Relaxed crystal structures

CsCl3 (Pnma), relaxed in HSE06:
{"group": "Pnma", "cell": {"a": 9.831, "b": 6.479, "c": 9.195}, "sites": [["Cs", "4c", 0.1821, 0.25, 0.0594], ["Cl", "4c", 0.1258, 0.25, 0.5749], ["Cl", "4c", 0.3236, 0.25, 0.4053], ["Cl", "4c", 0.4594, 0.25, 0.7778]]}

Cl (Cmce), relaxed in HSE06:
{"group": "Cmce", "cell": {"a": 7.406, "b": 4.635, "c": 8.519}, "sites": [["Cl", "8f", 0, 0.1096, 0.1001]]}

B4C (Cm), relaxed in HSE06:
{"group": "Cm", "cell": {"a": 8.732, "b": 5.579, "c": 5.03, "beta": 118.82}, "sites": [["B", "2a", 0, 0, 0], ["B", "2a", 0.1851, 0, 0.6574], ["B", "2a", 0.3832, 0, 0.6313], ["B", "2a", 0.6937, 0, 0.8081], ["B", "4b", 0.0247, 0.1624, 0.3242], ["B", "4b", 0.1326, 0.2565, 0.1184], ["B", "4b", 0.2507, 0.2543, 0.5142], ["B", "4b", 0.3562, 0.1608, 0.3038], ["C", "2a", 0.1963, 0, 0.9951], ["C", "2a", 0.5725, 0, 0.9236], ["C", "2a", 0.8178, 0, 0.7006]]}

C (Fd-3m), relaxed in HSE06:
{"group": "Fd-3m", "origin": 1, "cell": {"a": 3.546}, "sites": [["C", "8a", 0, 0, 0]]}
